Relaxed point defects in CaNb2O4 (Pbcm)

Each is one defect in a periodic cell, named by the atoms that it adds and removes. Nearby atoms may have rearranged, and its site needn't be the most stable one. Unless it was free, the lattice is the bulk crystal's, which may come from another functional.

One O vacancy (Ca16Nb32O63, charge -1, atomic moments summing to 0.9 μB), loosely relaxed in r2SCAN:
111
Lattice="-10.1167 0 5.8442 10.1167 0 5.8442 0 11.8983 0" pbc="T T T"
O 0.035 4.32 0.028
O -0.022 10.273 0.026
Nb 0.863 8.823 1.441
O 2.465 10.205 1.447
Ca 0.966 0.013 1.461
O -2.498 1.648 1.462
Nb -0.807 2.927 1.462
O -2.464 4.256 1.462
Ca -0.966 5.994 1.457
O 0.037 1.622 2.948
O 5.094 1.631 2.945
Nb -3.322 2.974 2.924
Nb 1.736 2.974 2.923
O 0.035 4.322 2.896
O -0.021 7.546 2.937
Nb -1.723 8.917 2.912
Nb 3.302 8.947 2.94
O -0.021 10.274 2.892
O -5.022 1.624 2.95
O 4.997 7.567 2.967
O -7.52 1.691 4.385
O -2.464 1.689 4.386
O 2.597 1.693 4.382
Nb -5.865 3.02 4.386
Nb -0.808 3.017 4.384
Nb 4.252 3.021 4.382
O -7.555 4.297 4.384
O -2.498 4.3 4.384
O 2.562 4.3 4.384
Ca -4.106 5.918 4.388
Ca 0.969 5.922 4.373
Ca 6.015 5.921 4.379
O -2.595 7.631 4.374
O 2.471 7.637 4.4
O 7.522 7.633 4.381
Nb -4.256 8.968 4.377
Nb 0.817 8.965 4.377
Nb 5.866 8.973 4.384
O -2.557 10.244 4.377
O 7.561 10.25 4.381
O 2.471 10.283 4.415
Ca -6.022 11.838 4.397
Ca -0.955 11.839 4.375
Ca 4.098 11.842 4.373
O -5.024 1.63 5.822
O 0.037 1.623 5.817
O 5.095 1.625 5.817
Nb -8.381 2.974 5.845
Nb -3.324 2.978 5.846
Nb 1.737 2.975 5.844
Nb 6.795 2.974 5.844
O -5.125 7.558 5.796
O -0.041 7.56 5.812
O 5.024 7.574 5.822
Nb -6.832 8.921 5.816
Nb -1.747 8.913 5.838
Nb 3.32 8.935 5.849
Nb 8.391 8.918 5.842
O -5.027 4.336 5.876
O 0.038 4.324 5.87
O 5.095 4.327 5.871
O -5.079 10.287 5.876
O -0.049 10.275 5.869
O 5.029 10.288 5.875
Ca -4.093 0.027 7.304
Ca 0.958 0.032 7.3
Ca 6.021 0.035 7.306
O -7.555 1.653 7.307
O -2.499 1.652 7.306
O 2.561 1.65 7.305
Nb -5.867 2.942 7.306
Nb -0.807 2.931 7.306
Nb 4.252 2.931 7.306
O -7.532 4.272 7.306
O -2.463 4.26 7.306
O 2.595 4.258 7.306
Ca -6.077 6.043 7.313
Ca -0.962 5.999 7.302
Ca 4.091 6.005 7.303
O -2.58 7.585 7.301
O 2.489 7.594 7.298
O 7.553 7.592 7.3
Nb -4.288 8.87 7.303
Nb 0.799 8.878 7.298
Nb 5.871 8.884 7.302
O -2.605 10.193 7.299
O 2.456 10.219 7.302
O 7.533 10.211 7.303
O -5.027 4.337 8.737
O 0.037 4.323 8.741
O 5.094 4.327 8.741
O -5.068 10.297 8.731
O -0.051 10.28 8.727
O 5.028 10.285 8.736
O 0.037 1.622 8.792
Nb -3.324 2.979 8.766
Nb 1.737 2.974 8.767
O -0.045 7.559 8.782
O 5.023 7.571 8.781
Nb -1.747 8.916 8.759
Nb 3.318 8.931 8.752
O -2.464 1.689 10.225
Nb -0.807 3.017 10.227
O -2.497 4.3 10.229
Ca 0.968 5.919 10.237
O 2.46 7.628 10.186
Nb 0.807 8.962 10.212
O 2.476 10.271 10.194
Ca -0.954 11.841 10.231
O -0.035 7.544 11.646
O 0.037 1.622 11.663

One interstitial Ca atom (Ca17Nb32O64, charge +2), loosely relaxed in r2SCAN:
113
Lattice="-10.1167 0 5.8442 10.1167 0 5.8442 0 11.8983 0" pbc="T T T"
O 0.039 4.333 0.031
O -0.02 10.297 0.047
Ca 1.138 0.043 1.393
O -2.518 1.584 1.46
Nb -0.793 2.936 1.454
O -2.46 4.24 1.471
Ca -0.965 5.994 1.463
O 2.511 7.601 1.464
Nb 0.822 8.878 1.467
O 2.503 10.195 1.475
O -2.587 10.279 1.511
Ca -1.624 0.036 2.874
O -5.028 1.631 2.949
O 0.066 1.598 2.895
Nb -3.319 2.962 2.93
Nb 1.74 2.986 2.923
O -4.997 4.33 2.909
O 0.025 4.301 2.913
Nb -1.715 8.9 2.936
Nb 3.329 8.909 2.939
O -0.032 10.267 2.871
O 5.006 10.276 2.923
O 5.068 1.658 2.981
O -5.067 7.588 2.967
O -0.02 7.572 2.958
O 5.043 7.584 2.959
O -2.459 1.588 4.389
O -7.515 1.709 4.389
O 2.599 1.721 4.388
Nb -5.86 3.032 4.39
Nb -0.785 2.958 4.39
Nb 4.247 3.055 4.391
O -7.541 4.318 4.389
O -2.469 4.255 4.389
O 2.55 4.309 4.39
Ca -4.062 5.908 4.392
Ca 0.953 5.912 4.393
Ca 6.045 5.924 4.394
O -2.584 7.642 4.397
O 2.459 7.642 4.395
O 7.538 7.67 4.397
Nb -4.231 8.987 4.396
Nb 0.811 8.986 4.396
Nb 5.875 8.979 4.396
O 2.5 10.235 4.396
O -7.608 10.256 4.396
O -2.485 10.301 4.397
O 7.56 10.27 4.397
Ca -6.017 11.866 4.393
Ca 4.03 11.866 4.394
O -10.06 1.632 5.821
O -5.028 1.632 5.83
O 5.068 1.656 5.799
Nb -8.368 2.999 5.845
Nb -3.32 2.962 5.848
Nb 6.799 2.974 5.842
O -5.067 7.588 5.825
O -0.02 7.572 5.833
O 5.042 7.584 5.833
O 10.08 7.59 5.826
Ca -1.624 0.034 5.91
O 0.066 1.597 5.883
Nb 1.742 2.984 5.855
O -4.997 4.331 5.87
O 0.026 4.299 5.867
O 5.113 4.343 5.878
Nb -6.774 8.923 5.852
Nb -1.714 8.899 5.857
Nb 3.329 8.908 5.852
Nb 8.39 8.952 5.857
O -5.084 10.295 5.884
O -0.031 10.267 5.924
O 5.004 10.275 5.869
Ca 5.783 0.053 7.21
O -2.519 1.585 7.318
O -7.51 1.683 7.307
O 2.606 1.68 7.315
Nb -0.794 2.935 7.324
Nb -5.855 2.967 7.311
Nb 4.261 2.967 7.312
O -2.46 4.241 7.306
O -7.521 4.28 7.313
O 2.596 4.28 7.309
Ca -6.002 6.008 7.311
Ca -0.965 5.994 7.325
Ca 4.114 6.008 7.322
O -2.556 7.615 7.33
O 2.511 7.6 7.328
O 7.561 7.615 7.307
Nb -4.242 8.896 7.315
Nb 0.823 8.877 7.325
Nb 5.876 8.895 7.321
O 2.504 10.194 7.318
O -2.586 10.28 7.281
Ca 1.137 0.041 7.387
Ca -4.333 0.053 7.419
O -5.004 4.344 8.747
O 0.04 4.332 8.748
O -0.019 10.295 8.745
O 0.057 1.632 8.801
Nb -3.318 2.976 8.781
Nb 1.749 2.998 8.776
O -0.037 7.59 8.81
Nb 3.342 8.922 8.785
Nb -1.727 8.951 8.78
O 5.033 10.293 8.752
O -2.46 1.696 10.232
Nb -0.797 3.024 10.233
O -2.486 4.297 10.233
Ca 0.972 5.925 10.236
O 2.476 7.652 10.241
Nb 0.817 8.982 10.241
Ca -0.949 11.868 10.237

One interstitial Nb atom (Ca16Nb33O64, charge +1, atomic moments summing to 1.7 μB), loosely relaxed in r2SCAN:
113
Lattice="-10.1167 0 5.8442 10.1167 0 5.8442 0 11.8983 0" pbc="T T T"
Ca 0.976 0.04 1.437
O -2.495 1.635 1.442
Nb -0.811 2.921 1.443
O -2.47 4.249 1.438
Ca -0.962 5.992 1.426
Nb 0.822 8.887 1.438
O 2.513 7.616 1.454
Ca 3.299 5.915 2.697
O -5.028 1.617 2.933
O 0.036 1.615 2.932
Nb -3.322 2.955 2.899
Nb 1.722 2.964 2.902
O 0.025 4.325 2.879
O 5.047 7.534 2.926
O -0.029 7.566 2.926
Nb -1.725 8.933 2.896
Nb 3.339 8.962 2.886
O -0.016 10.277 2.875
O 2.539 4.369 4.341
Ca -4.078 5.915 4.252
O 2.472 7.578 4.31
O -7.516 1.688 4.364
O -2.462 1.668 4.36
O 2.589 1.707 4.373
Nb -5.861 3.019 4.367
Nb -0.813 3.003 4.366
Nb 4.248 3.022 4.371
O -2.492 4.272 4.353
O -2.568 7.656 4.357
O 7.553 7.664 4.364
Nb -4.225 8.975 4.359
Nb 0.821 8.962 4.356
Nb 5.883 8.979 4.365
O 2.501 10.247 4.365
O -2.545 10.264 4.357
Ca -0.941 11.85 4.361
Ca -6.016 11.851 4.371
Ca 4.091 11.86 4.37
Ca 0.739 5.91 4.461
Ca 6.154 5.918 4.521
O -5.027 1.627 5.809
O 0.039 1.631 5.808
O 5.082 1.618 5.796
Nb -3.315 2.945 5.812
Nb -8.379 2.964 5.825
Nb 1.732 2.99 5.83
Nb 6.793 2.953 5.832
O -5.007 7.559 5.816
O -0.04 7.582 5.816
O 5.03 7.569 5.8
Nb -6.766 8.899 5.831
Nb -1.722 8.944 5.812
Nb 3.331 8.91 5.814
Nb 8.394 8.94 5.826
O -5.083 10.279 5.849
O -0.014 10.274 5.847
O 5.022 10.275 5.846
O -10.08 4.313 5.855
O -4.959 4.325 5.866
O 0.009 4.318 5.883
O 5.091 4.314 5.865
O 10.098 10.282 5.853
Nb -4.091 5.961 7.232
Ca 0.971 0.04 7.281
Ca 6.018 0.034 7.287
Ca -4.092 0.052 7.291
O -2.491 1.649 7.296
O -7.54 1.654 7.292
O 2.553 1.655 7.277
Nb -0.809 2.932 7.297
Nb 4.246 2.922 7.288
Nb -5.869 2.955 7.28
O -7.557 4.252 7.276
O -2.522 4.299 7.291
O 2.588 4.259 7.291
Ca 4.082 5.99 7.296
O -2.553 7.582 7.285
O 2.5 7.598 7.283
O 7.562 7.602 7.278
Nb -4.233 8.917 7.279
Nb 0.821 8.886 7.291
Nb 5.873 8.886 7.281
O -7.636 10.218 7.263
O -2.57 10.228 7.286
O 2.479 10.203 7.277
O 7.533 10.215 7.284
Ca -0.899 6.001 7.364
Nb 1.739 2.969 8.75
O 0.041 4.321 8.738
O 5.088 4.303 8.706
O -5.003 4.37 8.733
Nb 3.334 8.925 8.746
O -5.074 10.298 8.721
O -0.013 10.283 8.723
O 5.03 10.276 8.718
O -5.036 1.635 8.769
O 0.038 1.624 8.77
Nb -3.324 2.955 8.763
O -0.017 7.588 8.791
O 5.03 7.583 8.757
Nb -1.719 8.948 8.76
O -2.466 1.674 10.21
Nb -0.802 3.004 10.215
O -2.48 4.268 10.221
O 2.567 4.28 10.204
O 2.483 7.642 10.203
Nb 0.828 8.974 10.214
O 2.521 10.236 10.217
O -2.549 10.268 10.212
Ca -0.946 11.854 10.21
Ca 1.013 5.91 10.252
O 0.042 1.615 11.646
O -0.024 7.578 11.645

One interstitial Nb atom (Ca16Nb33O64, charge +3, atomic moments summing to 1.7 μB), loosely relaxed in r2SCAN:
113
Lattice="-10.1167 0 5.8442 10.1167 0 5.8442 0 11.8983 0" pbc="T T T"
O -0.056 10.271 0.035
Ca -0.745 5.983 1.363
Ca 0.951 0.041 1.471
O -2.503 1.657 1.464
Nb -0.816 2.932 1.473
O -2.473 4.313 1.513
O -2.544 7.515 1.476
O 2.449 7.613 1.473
Nb 0.796 8.896 1.469
O 2.469 10.201 1.46
O 5.104 1.633 2.95
Nb -3.345 2.945 2.932
Nb 1.718 2.956 2.933
O 0.028 4.325 2.904
Ca -3.447 5.974 2.929
Nb -1.737 8.882 2.939
Nb 3.312 8.93 2.934
O -0.065 10.257 2.91
O -5.033 1.611 2.961
O 0.009 1.628 2.962
O -0.031 7.564 2.952
O 4.997 7.563 2.977
O -7.511 1.686 4.391
O -2.474 1.691 4.395
O 2.587 1.686 4.387
Nb -5.869 3.03 4.381
Nb -0.823 3.03 4.394
Nb 4.245 3.012 4.391
O -7.556 4.271 4.386
O 2.554 4.282 4.389
O -2.586 4.371 4.432
Ca 0.971 5.903 4.373
Ca 6.005 5.902 4.405
O 2.46 7.648 4.389
O 7.518 7.621 4.398
Nb -4.272 8.887 4.39
Nb 0.806 8.969 4.388
Nb 5.855 8.953 4.395
O -7.602 10.234 4.4
O -2.587 10.177 4.401
O 2.489 10.25 4.387
O 7.547 10.215 4.384
Ca -6.01 11.845 4.402
Ca -1 11.842 4.387
Ca 4.094 11.855 4.39
O -2.628 7.483 4.469
O -5.034 1.628 5.831
O 0.004 1.628 5.822
O 5.101 1.624 5.82
Nb -8.385 2.948 5.847
Nb 1.721 2.953 5.844
O -0.014 7.575 5.821
O 5.001 7.57 5.827
Nb 3.312 8.934 5.85
Nb -3.339 2.938 5.85
Nb 6.79 2.987 5.854
O -10.063 4.308 5.865
O 0.044 4.325 5.872
O 5.077 4.321 5.886
O -4.978 4.38 5.911
O -5.072 7.452 5.862
Nb -6.8 8.898 5.852
Nb -1.73 8.887 5.852
Nb 8.373 8.902 5.85
O -5.081 10.21 5.875
O -0.064 10.262 5.872
O 5.024 10.263 5.877
Nb -3.489 5.935 6
O -2.487 4.397 7.225
Ca 3.927 5.975 7.242
Ca -4.083 0.021 7.321
Ca 0.942 0.043 7.306
Ca 6.026 0.027 7.31
O -7.561 1.642 7.317
O 2.547 1.635 7.306
O -2.504 1.673 7.324
Nb -5.88 2.926 7.323
Nb -0.811 2.944 7.307
Nb 4.238 2.908 7.305
O -7.56 4.228 7.314
O 2.558 4.225 7.31
O -2.55 7.432 7.264
O 2.454 7.617 7.309
Nb -4.261 8.84 7.328
Nb 0.801 8.902 7.314
Nb 5.852 8.867 7.304
O -2.6 10.145 7.315
O 2.463 10.215 7.318
O 7.521 10.165 7.328
Ca -6.2 5.979 7.439
Ca -0.654 5.99 7.378
O 5.086 4.298 8.702
O 4.989 7.538 8.743
O -5.091 10.251 8.745
O 0.012 1.63 8.793
Nb 1.731 2.945 8.777
Nb -3.332 3.004 8.778
O -5.042 4.327 8.751
O 0.059 4.31 8.759
O -0.006 7.59 8.828
Nb -1.735 8.882 8.786
Nb 3.317 8.919 8.77
O 5.036 10.231 8.767
O -0.062 10.265 8.75
O -2.478 1.715 10.227
Nb -0.817 3.019 10.234
O -2.503 4.307 10.238
Ca 1.023 5.9 10.242
O 2.458 7.652 10.233
Nb 0.813 8.985 10.238
Ca -0.992 11.856 10.236
O -0.013 7.588 11.646
O 0.018 1.625 11.669

One interstitial Nb atom (Ca16Nb33O64, charge +5), loosely relaxed in r2SCAN:
113
Lattice="-10.1167 0 5.8442 10.1167 0 5.8442 0 11.8983 0" pbc="T T T"
O 0.032 4.328 0.029
O -0.016 10.278 0.053
Ca 1.171 0.042 1.368
Nb -0.794 2.932 1.45
O -2.464 4.224 1.487
Ca -0.968 5.987 1.472
O -2.55 7.636 1.482
O 2.522 7.609 1.472
Nb 0.826 8.869 1.472
O 2.508 10.171 1.477
O -2.588 10.271 1.506
Ca -1.587 0.047 2.792
O -5.035 1.636 2.944
O 0.084 1.591 2.875
Nb -3.323 2.931 2.928
Nb 1.741 2.981 2.914
O -4.984 4.317 2.91
O 0.015 4.272 2.931
Nb -1.711 8.93 2.933
Nb 3.329 8.905 2.946
O -0.018 10.264 2.858
O 4.997 10.27 2.928
O 5.06 1.666 2.987
O -5.056 7.609 2.977
O -0.033 7.595 2.981
O 5.055 7.61 2.95
O -2.445 1.469 4.44
O -7.521 1.722 4.384
O 2.602 1.719 4.379
Nb -0.786 2.901 4.389
Nb -5.866 3.037 4.384
Nb 4.241 3.059 4.389
O -2.463 4.201 4.397
O -7.546 4.316 4.378
O 2.525 4.285 4.4
Ca -4.025 5.909 4.386
Ca 0.943 5.906 4.412
Ca 6.051 5.921 4.392
O -2.575 7.713 4.415
O 2.445 7.662 4.406
O 7.54 7.692 4.386
Nb -4.235 9.021 4.397
Nb 0.822 9.02 4.393
Nb 5.878 8.986 4.401
O -7.607 10.238 4.399
O 2.509 10.231 4.392
O 7.563 10.266 4.411
O -2.434 10.431 4.442
Ca -6.038 11.877 4.375
Ca 4.034 11.871 4.41
O -10.058 1.643 5.823
O -5.053 1.632 5.815
O 5.068 1.667 5.796
Nb -3.326 2.917 5.842
Nb -8.37 3.008 5.843
Nb 6.801 2.976 5.836
O -5.04 7.616 5.828
O -0.035 7.637 5.84
O 5.042 7.593 5.834
O 10.075 7.594 5.831
O -0.022 1.417 5.883
Nb 1.74 2.939 5.85
O 0.012 4.231 5.865
O -4.976 4.317 5.862
O 5.109 4.338 5.874
Nb -6.769 8.917 5.853
Nb 3.331 8.913 5.858
Nb 8.39 8.95 5.863
Nb -1.708 8.969 5.859
O -5.101 10.297 5.882
O 5.004 10.266 5.873
Nb -1.62 11.885 5.879
O -0.072 10.417 5.957
Ca 5.777 0.056 7.205
O -2.49 1.433 7.225
O -2.536 10.423 7.24
O 7.59 1.588 7.288
O -7.504 1.693 7.301
O 2.615 1.679 7.314
Nb -0.8 2.871 7.319
Nb -5.856 2.97 7.307
Nb 4.26 2.966 7.31
O -2.451 4.179 7.295
O -7.52 4.281 7.314
O 2.579 4.257 7.29
Ca -5.988 6.004 7.298
Ca -0.989 5.98 7.325
Ca 4.105 6.001 7.325
O 2.502 7.618 7.326
O -2.535 7.689 7.318
Nb -4.238 8.931 7.322
Nb 0.835 8.905 7.332
Nb 5.876 8.897 7.322
O 2.515 10.188 7.329
Ca -4.427 0.066 7.401
Ca 1.161 0.041 7.497
O -4.988 4.325 8.739
O 0.024 4.302 8.727
O 0.059 1.627 8.828
Nb -3.322 2.936 8.777
Nb 1.743 2.996 8.775
O -0.047 7.613 8.792
Nb 3.346 8.918 8.786
Nb -1.724 8.986 8.796
O -0.012 10.292 8.769
O 5.028 10.287 8.752
O -2.464 1.691 10.236
Nb -0.798 3.021 10.236
O -2.489 4.28 10.211
Ca 0.963 5.92 10.226
O 2.479 7.657 10.239
Nb 0.819 8.976 10.246
Ca -0.954 11.873 10.266

One interstitial Nb atom (Ca16Nb33O64, charge -1, atomic moments summing to 1.6 μB), loosely relaxed in r2SCAN:
113
Lattice="-10.1167 0 5.8442 10.1167 0 5.8442 0 11.8983 0" pbc="T T T"
O 0.064 4.365 0.067
Ca 0.972 0.054 1.345
Ca -0.94 5.997 1.446
Nb 0.823 8.882 1.382
O -2.468 1.668 1.522
Nb -0.778 2.954 1.492
O -2.436 4.29 1.517
Nb -1.719 8.911 2.846
O -0.003 10.257 2.795
O 0.079 1.628 2.944
Nb 1.76 2.984 2.946
O 0.064 4.341 2.908
O -4.991 4.354 2.907
O -0.013 7.57 2.881
Nb 3.322 8.901 2.862
O 4.986 10.223 2.887
O -4.995 1.644 2.957
O 4.966 1.642 3.016
Nb -3.292 2.988 2.969
Ca -0.875 11.822 4.181
Ca 6.054 5.871 4.331
O -2.582 7.635 4.305
O 2.475 7.626 4.323
Nb 5.871 8.935 4.328
Nb -4.238 8.966 4.31
Nb 0.823 8.959 4.315
O -2.538 10.239 4.29
O 2.511 10.241 4.321
Ca -6.014 11.887 4.277
O -7.506 1.72 4.399
O 2.598 1.706 4.429
Nb -0.781 3.043 4.409
Nb 4.26 3.04 4.415
Nb -5.857 3.061 4.393
O -7.529 4.348 4.418
O 2.586 4.327 4.397
O -2.435 4.351 4.386
Ca -4.072 5.902 4.375
Ca 0.974 5.91 4.351
O -2.418 1.651 4.501
Ca 4.09 11.869 4.459
O 7.704 1.751 4.603
O -10.053 1.661 5.833
O -5.073 1.68 5.783
O 0.074 4.407 5.841
O -5.091 7.572 5.75
O -0.026 7.575 5.756
O 5.032 7.555 5.766
Nb -6.792 8.918 5.768
Nb -1.726 8.918 5.763
Nb 3.334 8.91 5.781
Nb 8.393 8.907 5.776
O -5.115 10.259 5.78
O -0.014 10.27 5.789
O 5.042 10.259 5.821
O 0.028 1.618 5.853
O 5.112 1.643 5.854
Nb -8.358 3.006 5.869
Nb -3.316 3.041 5.873
Nb 1.762 3.015 5.87
Nb 6.816 3.021 5.91
O -5.056 4.378 5.898
O 5.113 4.357 5.89
Nb -2.035 0.808 6.759
O -7.616 7.59 7.227
O -2.561 7.591 7.223
O 2.504 7.601 7.245
O 7.566 7.586 7.239
Nb -4.246 8.874 7.234
Nb 0.816 8.889 7.234
Nb 5.881 8.873 7.244
O -7.624 10.218 7.237
O -2.595 10.176 7.189
O 2.488 10.214 7.231
O 7.541 10.202 7.236
Ca -4.746 0.02 7.325
Ca 1.032 0.062 7.312
Ca 6.071 0.058 7.281
O -7.53 1.651 7.318
O 2.591 1.686 7.332
Nb -5.858 2.964 7.326
Nb -0.74 3.046 7.338
Nb 4.275 2.962 7.331
O -7.517 4.286 7.344
O 2.624 4.3 7.324
Ca -6.005 5.992 7.284
Ca -0.952 6.005 7.289
Ca 4.121 6.005 7.279
O -2.465 4.254 7.384
O -2.845 0.517 8.442
O -5.085 7.555 8.733
O -0.025 7.589 8.727
O 5.035 7.575 8.738
Nb -1.738 8.92 8.688
Nb 3.333 8.931 8.698
O -0.039 10.279 8.661
O 5.038 10.283 8.671
O 0.1 1.681 8.819
Nb -3.278 2.806 8.795
Nb 1.769 3.027 8.797
O -4.97 4.295 8.751
O 0.073 4.405 8.833
O 2.47 7.654 10.149
Ca -1.115 11.885 10.052
O -2.486 4.282 10.228
Ca 0.983 5.93 10.242
O -2.578 7.618 10.156
Nb 0.81 8.985 10.153
O -2.57 10.19 10.184
O 2.507 10.264 10.154
Nb -0.776 3.052 10.271
O -0.024 7.578 11.596
O -0.039 10.277 11.635

One interstitial Nb atom (Ca16Nb33O64, charge -3), loosely relaxed in r2SCAN:
113
Lattice="-10.1167 0 5.8442 10.1167 0 5.8442 0 11.8983 0" pbc="T T T"
O 0.058 4.394 0.073
Ca 0.962 0.07 1.338
Nb 0.834 8.887 1.384
O -2.465 1.658 1.527
Nb -0.783 2.965 1.494
O -2.443 4.307 1.517
O 2.596 4.309 1.505
Ca -0.936 5.994 1.456
Nb -1.706 8.918 2.848
O 0.008 10.264 2.8
O 0.085 1.618 2.924
Nb 1.754 2.996 2.946
O -4.995 4.371 2.903
O 0.062 4.369 2.902
O -0.002 7.573 2.881
Nb 3.333 8.903 2.863
O 4.998 10.215 2.889
O -4.999 1.639 2.954
O 4.903 1.636 3.023
Nb -3.293 2.989 2.971
Ca -0.849 11.847 4.21
Ca -6.019 0.01 4.262
Ca 6.049 5.853 4.334
O -2.572 7.632 4.299
O 2.484 7.624 4.322
Nb 5.885 8.93 4.327
Nb -4.225 8.968 4.309
Nb 0.832 8.958 4.317
O -2.522 10.24 4.297
O 2.52 10.243 4.322
O -7.513 1.734 4.404
O 2.586 1.701 4.424
Nb -0.783 3.041 4.394
Nb 4.254 3.044 4.421
Nb -5.859 3.075 4.392
O 2.582 4.345 4.395
O -7.528 4.375 4.423
O -2.431 4.367 4.372
Ca -4.062 5.884 4.388
Ca 0.968 5.899 4.359
O -2.409 1.63 4.483
Ca 4.101 11.887 4.464
O 7.709 1.742 4.621
O 0.049 1.597 5.798
O -10.052 1.675 5.84
O -5.132 1.677 5.764
O 0.069 4.405 5.85
O -5.079 7.577 5.752
O -0.015 7.563 5.755
O 5.041 7.555 5.77
Nb -6.782 8.92 5.765
Nb -1.713 8.906 5.762
Nb 3.343 8.913 5.781
Nb 8.407 8.904 5.776
O -5.105 10.258 5.772
O -0.012 10.263 5.791
O 5.057 10.261 5.819
O 5.104 1.635 5.858
Nb -8.363 3.027 5.873
Nb -3.288 2.997 5.871
Nb 1.757 3.012 5.867
Nb 6.81 3.023 5.913
O -5.05 4.395 5.903
O 5.1 4.37 5.902
Nb -2.146 0.797 6.844
O -7.602 7.594 7.226
O -2.553 7.577 7.22
O 2.513 7.598 7.244
O 7.578 7.591 7.242
Nb -4.229 8.883 7.233
Nb 0.823 8.884 7.23
Nb 5.893 8.877 7.243
O -7.61 10.228 7.237
O -2.56 10.169 7.182
O 2.487 10.221 7.231
O 7.551 10.206 7.234
Ca -4.868 0.053 7.314
Ca 0.956 0.084 7.306
Ca 6.084 0.073 7.283
O -7.536 1.663 7.313
O 2.583 1.684 7.338
Nb -5.854 2.978 7.33
Nb -0.763 2.95 7.319
Nb 4.27 2.965 7.332
O 2.619 4.31 7.319
Ca -5.991 5.986 7.288
Ca -0.94 5.958 7.289
Ca 4.127 5.998 7.287
O -2.443 4.226 7.367
O -2.99 0.439 8.505
O -5.073 7.558 8.729
O -0.011 7.573 8.724
O 5.045 7.578 8.738
Nb -1.725 8.903 8.685
Nb 3.339 8.934 8.695
O -0.032 10.259 8.662
O 5.049 10.288 8.671
Nb -3.248 2.793 8.764
Nb 1.77 3.039 8.797
O -4.965 4.311 8.754
O 0.063 4.409 8.824
O 0.147 1.689 8.871
Ca -1.145 0.009 9.974
O 2.481 7.648 10.149
Nb 0.82 8.978 10.15
O -2.503 4.297 10.224
Ca 0.973 5.921 10.236
O -2.568 7.606 10.161
O -2.552 10.174 10.183
O 2.515 10.266 10.153
Nb -0.786 3.066 10.275
O -0.01 7.575 11.601
O -0.029 10.277 11.63

One interstitial Nb atom (Ca16Nb33O64, charge +2, atomic moments summing to 2.5 μB), loosely relaxed in r2SCAN:
113
Lattice="-10.1167 0 5.8442 10.1167 0 5.8442 0 11.8983 0" pbc="T T T"
O -0.053 10.269 0.037
Ca -0.748 5.984 1.368
Ca 0.95 0.04 1.471
O 2.55 1.639 1.475
O -2.5 1.653 1.462
Nb -0.815 2.933 1.475
O -2.473 4.313 1.515
O -2.545 7.517 1.478
O 2.467 7.608 1.471
Nb 0.801 8.89 1.469
O 2.464 10.205 1.463
Nb -3.346 2.936 2.932
Nb 1.721 2.96 2.933
O 0.027 4.328 2.908
Ca -3.457 5.975 2.944
Nb -1.732 8.894 2.933
Nb 3.312 8.929 2.934
O -0.056 10.26 2.908
O 5.018 10.268 2.908
O -5.037 1.604 2.958
O 0.014 1.624 2.959
O 5.095 1.615 2.962
O -0.03 7.561 2.954
O 5.002 7.576 2.965
O -7.516 1.684 4.395
O -2.47 1.674 4.388
O 2.582 1.683 4.39
Nb -5.866 3.024 4.387
Nb -0.819 3.018 4.396
Nb 4.243 3.009 4.395
O -7.556 4.274 4.389
O -2.576 4.344 4.427
O 2.552 4.284 4.396
Ca 0.963 5.902 4.389
Ca 6.003 5.903 4.375
O -2.608 7.524 4.438
O 2.458 7.643 4.394
O 7.517 7.626 4.394
Nb -4.27 8.904 4.391
Nb 0.805 8.967 4.392
Nb 5.854 8.958 4.395
O -7.61 10.238 4.396
O -2.582 10.195 4.391
O 7.548 10.226 4.396
O 2.485 10.25 4.391
Ca -6.017 11.845 4.395
Ca -0.987 11.841 4.387
Ca 4.088 11.854 4.398
O -5.039 1.606 5.829
O 0.01 1.617 5.824
O 5.097 1.62 5.825
Nb 1.719 2.952 5.85
O -0.024 7.578 5.829
O 5.003 7.567 5.826
Nb -3.341 2.911 5.851
Nb -8.383 2.953 5.851
Nb 6.787 2.987 5.855
O -10.064 4.313 5.865
O -4.979 4.319 5.914
O 0.034 4.318 5.879
O 5.078 4.324 5.885
Nb -3.407 5.926 5.925
O -5.065 7.521 5.871
Nb -6.798 8.91 5.855
Nb -1.733 8.908 5.856
Nb 3.311 8.932 5.851
Nb 8.376 8.902 5.852
O -5.087 10.236 5.87
O -0.057 10.269 5.874
O 5.021 10.267 5.881
Ca 3.931 5.975 7.242
Ca -4.097 0.025 7.325
Ca 0.942 0.041 7.313
Ca 6.027 0.029 7.309
O -2.499 1.645 7.327
O 2.547 1.632 7.309
Nb -5.877 2.912 7.326
Nb -0.813 2.93 7.31
Nb 4.237 2.908 7.307
O -7.546 4.234 7.316
O 2.558 4.226 7.313
O -2.5 4.323 7.258
O -2.572 7.511 7.286
O 2.455 7.615 7.311
Nb -4.266 8.875 7.329
Nb 0.797 8.9 7.316
Nb 5.853 8.87 7.304
O -2.598 10.177 7.317
O 2.461 10.214 7.319
O 7.522 10.172 7.323
Ca -6.126 5.976 7.365
Ca -0.748 5.987 7.376
O 5.087 4.292 8.704
O 4.988 7.544 8.743
O 0.016 1.62 8.802
Nb 1.728 2.946 8.78
Nb -3.336 2.978 8.78
O -5.039 4.311 8.75
O 0.049 4.31 8.757
O -0.018 7.588 8.823
Nb -1.744 8.903 8.786
Nb 3.317 8.92 8.772
O 5.032 10.24 8.76
O -0.058 10.271 8.753
O -2.476 1.704 10.24
Nb -0.817 3.016 10.236
O -2.505 4.302 10.235
Ca 1.017 5.901 10.225
O 2.46 7.649 10.234
Nb 0.811 8.981 10.237
Ca -0.986 11.855 10.241
O -0.013 7.582 11.646
O 0.02 1.624 11.673
